Relaxed crystal structures

InHSe2 (Cmc21), relaxed in vdW-DF-cx:
{"group": "Cmc2_1", "cell": {"a": 3.854, "b": 15.118, "c": 6.208}, "sites": [["In", "4a", 0, 0.1992, 0], ["H", "4a", 0, 0.4701, 0.4034], ["Se", "4a", 0, 0.177, 0.5766], ["Se", "4a", 0, 0.4216, 0.6157]]}

BaCdS2 (Cmc21), relaxed in vdW-DF-cx:
{"group": "Cmc2_1", "cell": {"a": 4.13, "b": 14.142, "c": 7.243}, "sites": [["Ba", "4a", 0, 0.6101, 0.7], ["Cd", "4a", 0, 0.1302, 0.2172], ["S", "4a", 0, 0.0099, -0.0362], ["S", "4a", 0, 0.723, 0.3038]]}

BaHgS2 (Cmc21), relaxed in vdW-DF-cx:
{"group": "Cmc2_1", "cell": {"a": 4.11, "b": 14.325, "c": 7.273}, "sites": [["Ba", "4a", 0, 0.6051, 0.7], ["Hg", "4a", 0, 0.142, 0.1886], ["S", "4a", 0, 0.0119, -0.0317], ["S", "4a", 0, 0.7261, 0.3158]]}

BaHgSe2 (Cmc21), relaxed in vdW-DF-cx:
{"group": "Cmc2_1", "cell": {"a": 4.275, "b": 14.804, "c": 7.57}, "sites": [["Ba", "4a", 0, 0.6045, 0.7], ["Hg", "4a", 0, 0.1445, 0.1819], ["Se", "4a", 0, 0.0103, -0.0348], ["Se", "4a", 0, 0.7277, 0.3198]]}

BaCdTe2 (Cmc21), relaxed in vdW-DF-cx:
{"group": "Cmc2_1", "cell": {"a": 4.537, "b": 15.508, "c": 8.112}, "sites": [["Ba", "4a", 0, 0.6055, 0.7], ["Cd", "4a", 0, 0.1396, 0.2007], ["Te", "4a", 0, 0.0101, -0.0346], ["Te", "4a", 0, 0.7272, 0.3227]]}

BaCdTeS (Cmc21), relaxed in vdW-DF-cx:
{"group": "Cmc2_1", "cell": {"a": 4.432, "b": 14.411, "c": 7.605}, "sites": [["Ba", "4a", 0, 0.584, 0.7], ["Cd", "4a", 0, 0.1434, 0.1478], ["S", "4a", 0, 0.0039, -0.0412], ["Te", "4a", 0, 0.7249, 0.3086]]}

BaHgTeS (Cmc21), relaxed in vdW-DF-cx:
{"group": "Cmc2_1", "cell": {"a": 4.412, "b": 14.426, "c": 7.731}, "sites": [["Ba", "4a", 0, 0.5831, 0.7], ["Hg", "4a", 0, 0.1441, 0.1391], ["S", "4a", 0, 0.0032, -0.0426], ["Te", "4a", 0, 0.7234, 0.3046]]}

SrHgTeS (Cmc21), relaxed in vdW-DF-cx:
{"group": "Cmc2_1", "cell": {"a": 4.241, "b": 14.243, "c": 7.608}, "sites": [["Sr", "4a", 0, 0.581, 0.7], ["Hg", "4a", 0, 0.1431, 0.1505], ["S", "4a", 0, 0.0016, -0.0379], ["Te", "4a", 0, 0.7303, 0.3212]]}

BaInAsS (Cmc21), relaxed in r2SCAN:
{"group": "Cmc2_1", "cell": {"a": 4.299, "b": 15.072, "c": 7.399}, "sites": [["Ba", "4a", 0, 0.5835, 0.7], ["In", "4a", 0, 0.1768, 0.1351], ["S", "4a", 0, 0.0283, -0.0091], ["As", "4a", 0, 0.7211, 0.3187]]}

CsHgTeF (Cmc21), relaxed in r2SCAN+rVV10:
{"group": "Cmc2_1", "cell": {"a": 4.454, "b": 15.18, "c": 7.583}, "sites": [["Cs", "4a", 0, 0.5533, 0.72], ["Hg", "4a", 0, 0.1964, 0.0692], ["F", "4a", 0, 0.0466, -0.0191], ["Te", "4a", 0, 0.6908, 0.2842]]}

BaCdOTe (Cmc21), relaxed in r2SCAN:
{"group": "Cmc2_1", "cell": {"a": 4.548, "b": 14.695, "c": 6.965}, "sites": [["Ba", "4a", 0, 0.6427, 0.7], ["Cd", "4a", 0, 0.0544, 0.0771], ["O", "4a", 0, 0.0659, -0.2398], ["Te", "4a", 0, 0.6572, 0.2002]]}

BaInAsO (Cmc21), relaxed in r2SCAN:
{"group": "Cmc2_1", "cell": {"a": 4.346, "b": 14.472, "c": 6.595}, "sites": [["Ba", "4a", 0, 0.6447, 0.69], ["In", "4a", 0, 0.0737, 0.1209], ["O", "4a", 0, 0.0514, -0.2102], ["As", "4a", 0, 0.6693, 0.191]]}

BaHgOTe (Cmc21), relaxed in vdW-DF-cx:
{"group": "Cmc2_1", "cell": {"a": 4.482, "b": 15.066, "c": 6.625}, "sites": [["Ba", "4a", 0, 0.6174, 0.7], ["Hg", "4a", 0, 0.0807, 0.1529], ["O", "4a", 0, 0.0528, -0.2107], ["Te", "4a", 0, 0.6891, 0.2001]]}

RaHgTeS (Cmc21), relaxed in vdW-DF-cx:
{"group": "Cmc2_1", "cell": {"a": 4.509, "b": 14.632, "c": 7.825}, "sites": [["Ra", "4a", 0, 0.5853, 0.7], ["Hg", "4a", 0, 0.143, 0.1387], ["S", "4a", 0, 0.0046, -0.0426], ["Te", "4a", 0, 0.7196, 0.296]]}

RaHgTeS (Cmc21), relaxed in r2SCAN:
{"group": "Cmc2_1", "cell": {"a": 4.534, "b": 15.034, "c": 7.973}, "sites": [["Ra", "4a", 0, 0.5857, 0.7], ["Hg", "4a", 0, 0.1421, 0.1503], ["S", "4a", 0, 0.0104, -0.0346], ["Te", "4a", 0, 0.7182, 0.2971]]}

BaHgTeSe (Cmc21), relaxed in vdW-DF-cx:
{"group": "Cmc2_1", "cell": {"a": 4.469, "b": 14.745, "c": 7.886}, "sites": [["Ba", "4a", 0, 0.5905, 0.7], ["Hg", "4a", 0, 0.1459, 0.1463], ["Se", "4a", 0, 0.003, -0.044], ["Te", "4a", 0, 0.7244, 0.3066]]}

RaHgTeS (P63mc), relaxed in vdW-DF-cx:
{"group": "P6_3mc", "cell": {"a": 4.818, "c": 14.315}, "sites": [["Ra", "2b", "1/3", "2/3", 0.334], ["Hg", "2a", 0, 0, 0.0733], ["S", "2a", 0, 0, 0.2461], ["Te", "2b", "1/3", "2/3", 0.0042]]}

RaHgTeS (Cmc21), relaxed in vdW-DF-cx:
{"group": "Cmc2_1", "cell": {"a": 4.461, "b": 15.678, "c": 7.639}, "sites": [["Ra", "4a", 0, 0.578, 0.965], ["Hg", "4a", 0, 0.1738, 0.369], ["S", "4a", 0, 0.0274, 0.2475], ["Te", "4a", 0, 0.2233, 0.725]]}

RaHgS2 (Cmc21), relaxed in vdW-DF-cx:
{"group": "Cmc2_1", "cell": {"a": 4.376, "b": 15.292, "c": 7.163}, "sites": [["Ra", "4a", 0, 0.6052, 0.97], ["Hg", "4a", 0, 0.1427, 0.4943], ["S", "4a", 0, 0.0309, 0.2682], ["S", "4a", 0, 0.2331, 0.7616]]}
